Relaxed structures: P4/mmm PdHg(111) on C2/m TiO(20-1)

4 cells of PdHg(111) on 3 of TiO(20-1), with [11-2] along [132]; the film is strained by +3.1% and +1.0% in the plane and −1.7% along its normal. The learned potential PET-MAD placed the film on the substrate, for up to three pairs of terminations. DFT then relaxed up to 6 Å on each side of the interface, with the rest of the substrate held and the rest of the film rigid, and the same atoms of each slab alone.

The interface (28 Hg, 45 O, 28 Pd and 45 Ti atoms), relaxed in r2SCAN+rVV10:
146
Lattice="6.1924 6.2722 0 -6.1924 6.2722 0 0 0 38.4" pbc="T T F"
O -0.006 0.028 7.156
O -0.009 4.126 7.186
O -2.07 6.3 7.156
O 2.058 6.3 7.156
O -4.132 8.132 7.166
O -0.004 8.132 7.166
O 4.125 8.132 7.166
O -2.073 10.398 7.186
O 2.055 10.398 7.186
Ti -0.006 2.164 7.297
Ti -4.133 6.035 7.261
Ti -0.005 6.035 7.261
Ti 4.124 6.035 7.261
Ti -2.07 8.437 7.297
Ti 2.058 8.437 7.297
Ti -0.002 4.051 9.229
O -4.131 6.194 9.231
Ti -2.068 6.241 9.242
O -0.003 6.194 9.231
Ti 2.061 6.241 9.242
O 4.125 6.194 9.231
Ti -4.133 8.326 9.225
Ti -0.004 8.326 9.225
Ti 4.124 8.326 9.225
Ti -2.067 10.323 9.229
Ti 2.062 10.323 9.229
Ti -0.004 12.513 9.242
O -2.067 4.139 9.316
O 2.061 4.139 9.316
O -0.003 10.411 9.316
Ti -0.003 1.941 11.192
Ti -2.067 8.213 11.192
Ti 2.061 8.213 11.192
O 0 4.072 11.313
O -2.071 6.206 11.314
O 2.058 6.206 11.314
O -4.131 8.341 11.306
O -0.003 8.341 11.306
O 4.125 8.341 11.306
O -2.064 10.344 11.313
O 2.064 10.344 11.313
O -0.007 12.478 11.314
Ti -2.064 4.197 11.423
Ti 2.064 4.197 11.423
Ti 0 10.469 11.423
O -0.004 2.01 13.298
Ti -0.007 4.131 13.348
Ti -2.07 6.159 13.32
Ti 2.064 6.163 13.319
O -2.068 8.28 13.297
O 2.061 8.282 13.299
Ti 4.125 8.361 13.348
Ti -0.006 12.428 13.325
O -4.13 6.232 13.438
O -0.008 6.241 13.432
O 4.124 6.236 13.412
Ti -4.131 8.358 13.356
Ti -0.004 8.364 13.359
Ti -2.069 10.394 13.36
Ti 2.062 10.394 13.367
Ti -2.081 4.031 15.299
Ti 2.076 4.025 15.253
Ti -0.015 10.315 15.255
O -4.144 4.241 15.438
O -0.003 4.244 15.392
O 4.122 4.234 15.438
O -2.07 6.149 15.417
O 2.054 6.145 15.41
O -4.138 8.329 15.412
O -0.016 8.349 15.416
O 4.127 8.326 15.381
O -0.006 12.425 15.439
Ti 4.126 6.345 15.527
Ti -0.003 6.396 15.548
Ti -4.143 6.361 15.563
O 2.069 4.186 17.309
O 2.063 8.344 17.339
O -0.033 10.459 17.343
O -0.015 2.03 17.389
Ti -0.017 4.03 17.389
O -2.077 4.172 17.393
Ti 4.113 8.36 17.403
Ti -0.029 0.062 17.515
Ti 2.064 2.105 17.476
Ti -2.092 6.312 17.474
Ti 2.093 6.311 17.465
O -2.089 8.333 17.458
Ti -0.041 8.35 17.463
Ti 2.058 10.449 17.516
Ti -2.093 10.41 17.576
Pd 0.065 6.022 18.953
Pd -4.103 6.352 19.14
Pd 4.089 6.324 19.166
Pd 1.633 8.434 19.574
Hg 1.056 3.415 20.08
Hg -1.921 2.616 20.239
Hg 0.148 10.834 20.195
Pd 3.66 3.886 20.283
Hg -1.092 7.918 20.398
Pd 0.142 0.955 20.98
Pd -3.42 4.69 21.196
Pd 1.55 6.068 21.18
Hg -3.486 7.492 21.865
Hg -0.674 4.634 21.981
Hg 4.141 5.97 22.039
Hg 1.216 8.859 22.165
Pd 2.142 3.856 22.935
Pd -2.317 2.392 23.019
Pd 0.617 11.638 23.031
Pd -0.919 7.129 23.06
Hg 0.32 1.918 23.73
Hg -1.334 9.798 23.756
Hg -2.855 5.13 23.887
Hg 1.853 6.601 23.894
Pd -0.1 4.696 24.785
Pd 4.545 6.264 24.785
Pd -3.196 7.832 24.785
Pd 1.448 9.4 24.785
Hg -2.022 2.748 25.701
Hg 2.622 4.316 25.701
Hg -5.119 5.884 25.701
Hg -0.474 7.452 25.701
Pd 0.693 2.361 26.614
Pd -2.404 5.497 26.614
Pd 2.241 7.065 26.614
Pd -0.855 10.201 26.614
Hg 0.305 5.104 27.481
Hg 4.95 6.672 27.481
Hg -2.791 8.241 27.481
Hg 1.853 9.809 27.481
Pd -1.59 3.18 28.418
Pd 3.054 4.748 28.418
Pd -4.686 6.316 28.418
Pd -0.042 7.884 28.418
Hg 1.104 2.776 29.443
Hg -1.992 5.913 29.443
Hg 2.652 7.481 29.443
Hg -0.444 10.617 29.443
Pd 0.726 5.529 30.134
Pd 5.37 7.097 30.134
Pd -2.37 8.665 30.134
Pd 2.274 10.233 30.134
Hg -1.416 3.345 31.253
Hg 3.229 4.913 31.253
Hg -4.512 6.481 31.253
Hg 0.133 8.049 31.253

The strained slab of P4/mmm PdHg(111) alone (28 Hg and 28 Pd atoms), relaxed in r2SCAN+rVV10:
56
Lattice="6.1924 6.2722 0 -6.1924 6.2722 0 0 0 25.6" pbc="T T F"
Pd -1.077 3.685 7.014
Pd 3.567 5.253 7.014
Pd -4.173 6.821 7.014
Pd 0.471 8.39 7.014
Hg 1.675 3.318 7.393
Hg -1.421 6.455 7.393
Hg 3.223 8.023 7.393
Hg 0.127 11.159 7.393
Pd -0.251 1.392 8.51
Pd -3.347 4.528 8.51
Pd 1.297 6.096 8.51
Pd -1.799 9.232 8.51
Hg -0.541 4.231 9.501
Hg 4.103 5.799 9.501
Hg -3.637 7.367 9.501
Hg 1.007 8.935 9.501
Pd 2.162 3.837 10.33
Pd -0.935 6.973 10.33
Pd 3.71 8.541 10.33
Pd 0.613 11.677 10.33
Hg 0.219 1.868 11.231
Hg -2.878 5.004 11.231
Hg 1.767 6.572 11.231
Hg -1.33 9.709 11.231
Pd -0.156 4.628 12.164
Pd 4.488 6.196 12.164
Pd -3.252 7.764 12.164
Pd 1.392 9.332 12.164
Hg -2.079 2.68 13.081
Hg 2.565 4.248 13.081
Hg -5.175 5.816 13.081
Hg -0.531 7.384 13.081
Pd 0.636 2.293 13.993
Pd -2.46 5.429 13.993
Pd 2.184 6.997 13.993
Pd -0.912 10.133 13.993
Hg 0.249 5.036 14.861
Hg 4.893 6.604 14.861
Hg -2.847 8.172 14.861
Hg 1.797 9.74 14.861
Pd -1.646 3.112 15.798
Pd 2.998 4.68 15.798
Pd -4.742 6.248 15.798
Pd -0.098 7.816 15.798
Hg 1.047 2.708 16.822
Hg -2.049 5.844 16.822
Hg 2.595 7.413 16.822
Hg -0.501 10.549 16.822
Pd 0.67 5.461 17.514
Pd 5.314 7.029 17.514
Pd -2.426 8.597 17.514
Pd 2.218 10.165 17.514
Hg -1.472 3.277 18.633
Hg 3.172 4.845 18.633
Hg -4.568 6.413 18.633
Hg 0.076 7.981 18.633

The interface (28 Hg, 45 O, 28 Pd and 45 Ti atoms), relaxed in r2SCAN+rVV10:
146
Lattice="6.1924 6.2722 0 -6.1924 6.2722 0 0 0 38.4" pbc="T T F"
O -0.006 0.028 7.197
O -0.009 4.126 7.227
O -2.07 6.3 7.197
O 2.058 6.3 7.197
O -4.132 8.132 7.208
O -0.004 8.132 7.208
O 4.125 8.132 7.208
O -2.073 10.398 7.227
O 2.055 10.398 7.227
Ti -0.006 2.164 7.338
Ti -4.133 6.035 7.302
Ti -0.005 6.035 7.302
Ti 4.124 6.035 7.302
Ti -2.07 8.437 7.338
Ti 2.058 8.437 7.338
Ti -0.002 4.051 9.27
O -4.131 6.194 9.272
Ti -2.068 6.241 9.283
O -0.003 6.194 9.272
Ti 2.061 6.241 9.283
O 4.125 6.194 9.272
Ti -4.133 8.326 9.266
Ti -0.004 8.326 9.266
Ti 4.124 8.326 9.266
Ti -2.067 10.323 9.27
Ti 2.062 10.323 9.27
Ti -0.004 12.513 9.283
O -2.067 4.139 9.357
O 2.061 4.139 9.357
O -0.003 10.411 9.357
Ti -0.003 1.941 11.233
Ti -2.067 8.213 11.233
Ti 2.061 8.213 11.233
O -4.131 8.341 11.347
O -0.003 8.341 11.347
O 4.125 8.341 11.347
O 0 4.072 11.354
O -2.071 6.206 11.355
O 2.058 6.206 11.355
O -2.064 10.344 11.354
O 2.064 10.344 11.354
O -0.007 12.478 11.355
Ti -2.064 4.197 11.464
Ti 2.064 4.197 11.464
Ti 0 10.469 11.464
O -0.002 2.024 13.336
O -2.071 8.292 13.338
O 2.062 8.279 13.339
Ti -2.067 2.093 13.406
Ti 2.059 2.119 13.383
Ti -0.009 4.138 13.411
O -4.13 6.24 13.441
Ti -2.07 6.164 13.377
Ti 2.057 6.152 13.377
Ti -0.004 8.358 13.399
Ti -2.073 10.409 13.396
Ti 2.069 10.396 13.388
Ti 0.004 12.446 13.354
O -0.002 6.239 13.489
O 4.128 6.241 13.472
Ti -2.054 4.039 15.319
Ti 0.002 10.299 15.285
O 2.039 2.08 15.371
Ti 2.045 4.096 15.355
O -4.124 4.212 15.435
O -0.037 8.338 15.449
O -0.014 4.275 15.517
O 4.127 4.276 15.457
O -2.087 6.147 15.532
O 2.05 6.194 15.453
O 4.144 8.344 15.464
O 0.017 12.416 15.451
Ti -4.113 6.337 15.564
Ti -0.054 6.382 15.616
Ti 4.142 6.388 15.606
Ti 2.051 2.227 17.296
O 0.025 10.427 17.343
O -2.072 4.166 17.394
O -2.126 8.395 17.371
O 0.025 2.041 17.545
O 2.067 4.288 17.518
Ti -5.96 6.306 17.496
Ti 2.022 6.354 17.5
Ti 4.152 8.22 17.516
O 2.01 8.329 17.485
Ti -0.092 8.373 17.505
Ti 2.072 10.315 17.502
Ti -2.049 10.448 17.498
Ti -2.343 6.355 17.632
Ti -0.028 4.11 17.673
Hg -0.069 6.445 19.472
Pd -4.432 5.053 19.808
Hg 5.063 5.421 19.798
Hg -4.001 7.754 19.885
Hg -2.37 3.021 20.017
Pd 2.65 6.771 20.175
Pd -1.433 8.876 20.325
Pd 0.198 3.852 20.381
Hg 1.121 8.996 21.248
Hg 2.711 4.268 21.337
Hg -2.071 5.845 21.387
Hg -0.355 1.297 21.5
Pd 0.686 6.309 22.283
Pd -0.917 11.08 22.453
Pd -2.615 3.359 22.634
Pd -3.974 8.053 22.558
Hg -4.449 5.267 23.186
Hg 3.357 6.779 23.161
Hg -1.222 8.287 23.172
Hg 0.252 3.668 23.27
Pd 3.029 4.024 24.227
Pd -1.623 5.616 24.212
Pd 1.4 8.651 24.191
Pd -0.128 0.843 24.253
Hg -1.991 2.78 25.114
Hg 1.105 5.917 25.114
Hg -3.539 7.485 25.114
Hg -0.443 10.621 25.114
Pd 0.73 3.16 26.03
Pd -3.914 4.728 26.03
Pd 3.827 6.296 26.03
Pd -0.818 7.864 26.03
Hg 0.359 0.399 26.966
Hg 3.455 3.535 26.966
Hg -1.189 5.103 26.966
Hg 1.907 8.239 26.966
Pd -1.583 2.365 27.86
Pd 1.513 5.501 27.86
Pd -3.131 7.069 27.86
Pd -0.035 10.206 27.86
Hg 1.11 2.776 28.699
Hg -3.535 4.344 28.699
Hg 4.206 5.912 28.699
Hg -0.438 7.48 28.699
Pd -0.76 4.673 29.728
Pd -5.404 6.242 29.728
Pd 2.336 7.81 29.728
Pd -2.308 9.378 29.728
Hg -1.183 1.953 30.808
Hg 1.913 5.089 30.808
Hg -2.732 6.657 30.808
Hg 0.365 9.793 30.808
Pd 1.561 2.323 31.231
Pd -3.083 3.891 31.231
Pd 4.658 5.46 31.231
Pd 0.013 7.027 31.231

The strained slab of P4/mmm PdHg(111) alone (28 Hg and 28 Pd atoms), relaxed in r2SCAN+rVV10:
56
Lattice="6.1924 6.2722 0 -6.1924 6.2722 0 0 0 25.6" pbc="T T F"
Hg 1.867 1.963 7.017
Hg -2.778 3.531 7.017
Hg 4.963 5.099 7.017
Hg 0.319 6.667 7.017
Pd -0.204 4.062 8.117
Pd -4.848 5.63 8.117
Pd 2.892 7.198 8.117
Pd -1.752 8.766 8.117
Hg -0.573 1.307 8.783
Hg 2.523 4.443 8.782
Hg -2.121 6.011 8.783
Hg 0.975 9.147 8.782
Pd -2.491 3.239 9.796
Pd 0.605 6.375 9.796
Pd -4.039 7.943 9.796
Pd -0.943 11.079 9.796
Hg 0.267 3.584 10.74
Hg -4.377 5.152 10.74
Hg 3.364 6.72 10.74
Hg -1.281 8.288 10.74
Pd -0.109 0.825 11.584
Pd 2.987 3.961 11.584
Pd -1.657 5.529 11.584
Pd 1.439 8.665 11.584
Hg -2.049 2.787 12.514
Hg 1.048 5.923 12.514
Hg -3.597 7.492 12.514
Hg -0.501 10.628 12.514
Pd 0.673 3.167 13.43
Pd -3.971 4.735 13.43
Pd 3.769 6.303 13.43
Pd -0.875 7.871 13.43
Hg 0.301 0.406 14.366
Hg 3.397 3.542 14.366
Hg -1.247 5.11 14.366
Hg 1.849 8.246 14.366
Pd -1.641 2.372 15.26
Pd 1.455 5.508 15.26
Pd -3.189 7.076 15.26
Pd -0.093 10.213 15.26
Hg 1.052 2.783 16.1
Hg -3.592 4.351 16.1
Hg 4.148 5.919 16.1
Hg -0.496 7.487 16.1
Pd -0.818 4.681 17.128
Pd -5.462 6.249 17.128
Pd 2.278 7.817 17.128
Pd -2.366 9.385 17.128
Hg -1.241 1.96 18.207
Hg 1.855 5.096 18.207
Hg -2.789 6.664 18.207
Hg 0.307 9.8 18.207
Pd 1.504 2.33 18.631
Pd -3.14 3.898 18.631
Pd 4.6 5.466 18.631
Pd -0.044 7.035 18.631

The interface (28 Hg, 45 O, 28 Pd and 45 Ti atoms), relaxed in r2SCAN+rVV10:
146
Lattice="6.1924 6.2722 0 -6.1924 6.2722 0 0 0 38.4" pbc="T T F"
O -0.009 1.949 6.98
O -2.071 4.112 6.963
O 2.057 4.112 6.963
O -2.073 8.221 6.98
O 2.056 8.221 6.98
O -0.007 10.384 6.963
Ti -2.076 6.131 7.291
Ti 2.052 6.131 7.291
Ti -4.14 8.298 7.309
Ti -0.012 8.298 7.309
Ti 4.117 8.298 7.309
Ti -0.012 12.403 7.291
Ti -0.007 4.067 7.369
Ti -2.071 10.34 7.369
Ti 2.057 10.34 7.369
Ti 0 2.046 9.212
Ti -4.133 6.106 9.163
Ti -0.005 6.106 9.163
Ti 4.124 6.106 9.163
Ti -2.064 8.319 9.212
Ti 2.064 8.319 9.212
O -0.01 4.082 9.302
O -2.069 6.196 9.302
O 2.059 6.196 9.302
O -4.128 8.246 9.307
O 0 8.246 9.307
O 4.128 8.246 9.307
O -2.074 10.354 9.302
O 2.054 10.354 9.302
O -0.005 12.468 9.302
Ti 0.001 4.036 11.327
O -4.128 6.154 11.296
O 0.001 6.154 11.296
O 4.129 6.154 11.296
Ti -4.134 8.256 11.347
Ti -0.006 8.256 11.347
Ti 4.122 8.256 11.347
Ti -2.063 10.308 11.327
Ti 2.065 10.308 11.327
O -2.065 4.091 11.417
O 2.063 4.091 11.417
Ti -2.063 6.209 11.361
Ti 2.066 6.209 11.361
O -0.001 10.364 11.417
Ti 0.001 12.482 11.361
Ti 0.003 1.901 13.274
Ti -2.063 8.174 13.278
Ti 2.061 8.179 13.269
O -2.063 2.091 13.386
O 2.066 2.094 13.397
O 0.003 4.037 13.379
O -2.063 6.206 13.395
O 2.066 6.205 13.383
O -0.001 8.36 13.398
O -2.065 10.31 13.382
O 2.062 10.315 13.373
O 0.003 12.477 13.397
Ti -2.065 4.225 13.527
Ti 2.068 4.218 13.543
Ti -0.002 10.495 13.537
O 0.009 2.029 15.383
Ti -0.005 4.142 15.437
Ti -2.019 6.175 15.428
Ti 2.049 6.186 15.406
O -2.055 8.3 15.387
O 2.067 8.302 15.371
Ti -2.057 10.405 15.442
Ti 2.057 10.394 15.428
Ti -0.008 12.446 15.433
Ti -2.055 2.186 15.465
Ti 2.07 2.166 15.498
Ti 0.006 8.419 15.505
O -4.119 6.234 15.616
O 0.006 6.25 15.553
O 4.12 6.271 15.592
O -4.09 4.196 17.416
O 0.015 4.339 17.449
O -2.073 5.98 17.403
O 2.051 6.028 17.38
O 4.155 8.281 17.426
O 0.015 12.211 17.383
O 4.159 4.313 17.454
O -0.01 8.225 17.453
O -4.096 8.28 17.547
Ti 2.082 3.949 17.57
Ti -2.086 3.915 17.702
Ti -4.029 6.415 17.696
Ti 4.121 6.331 17.765
Ti 0.053 10.215 17.789
Ti 0.115 6.335 18.023
Pd 0.071 3.763 19.711
Pd -1.297 8.368 19.701
Pd -4.591 5.388 19.841
Pd 3.292 6.9 19.868
Hg -0.184 1.058 20.286
Hg 2.895 4.072 20.345
Hg -1.913 5.638 20.33
Hg 1.413 8.943 20.288
Pd 0.765 6.295 20.501
Pd -0.631 10.728 21.212
Pd -2.125 2.9 21.297
Pd -3.652 7.657 21.287
Hg 0.673 3.238 22.266
Hg -0.841 7.895 22.286
Hg -3.955 4.755 22.367
Hg 3.842 6.301 22.371
Pd 1.875 8.247 23.141
Pd 0.357 0.447 23.166
Pd 3.385 3.574 23.161
Pd -1.226 5.161 23.151
Hg -1.585 2.386 24.05
Hg 1.473 5.536 23.974
Hg -3.135 7.101 24.046
Hg -0.064 10.208 24.021
Pd 1.145 2.737 24.979
Pd -3.499 4.305 24.979
Pd 4.241 5.873 24.979
Pd -0.403 7.441 24.979
Hg -0.777 4.685 25.895
Hg -5.422 6.253 25.895
Hg 2.319 7.821 25.895
Hg -2.326 9.389 25.895
Pd -1.159 1.936 26.808
Pd 1.938 5.072 26.808
Pd -2.707 6.64 26.808
Pd 0.39 9.776 26.808
Hg 1.55 2.328 27.675
Hg -3.094 3.896 27.675
Hg 4.647 5.465 27.675
Hg 0.002 7.033 27.675
Pd -0.345 4.253 28.612
Pd -4.989 5.821 28.612
Pd 2.751 7.389 28.612
Pd -1.893 8.957 28.612
Hg -0.748 1.52 29.637
Hg 2.349 4.656 29.637
Hg -2.296 6.224 29.637
Hg 0.801 9.361 29.637
Pd -2.673 3.472 30.328
Pd 0.423 6.608 30.328
Pd -4.221 8.176 30.328
Pd -1.125 11.312 30.328
Hg -0.171 4.088 31.447
Hg -4.815 5.655 31.447
Hg 2.926 7.224 31.447
Hg -1.719 8.792 31.447
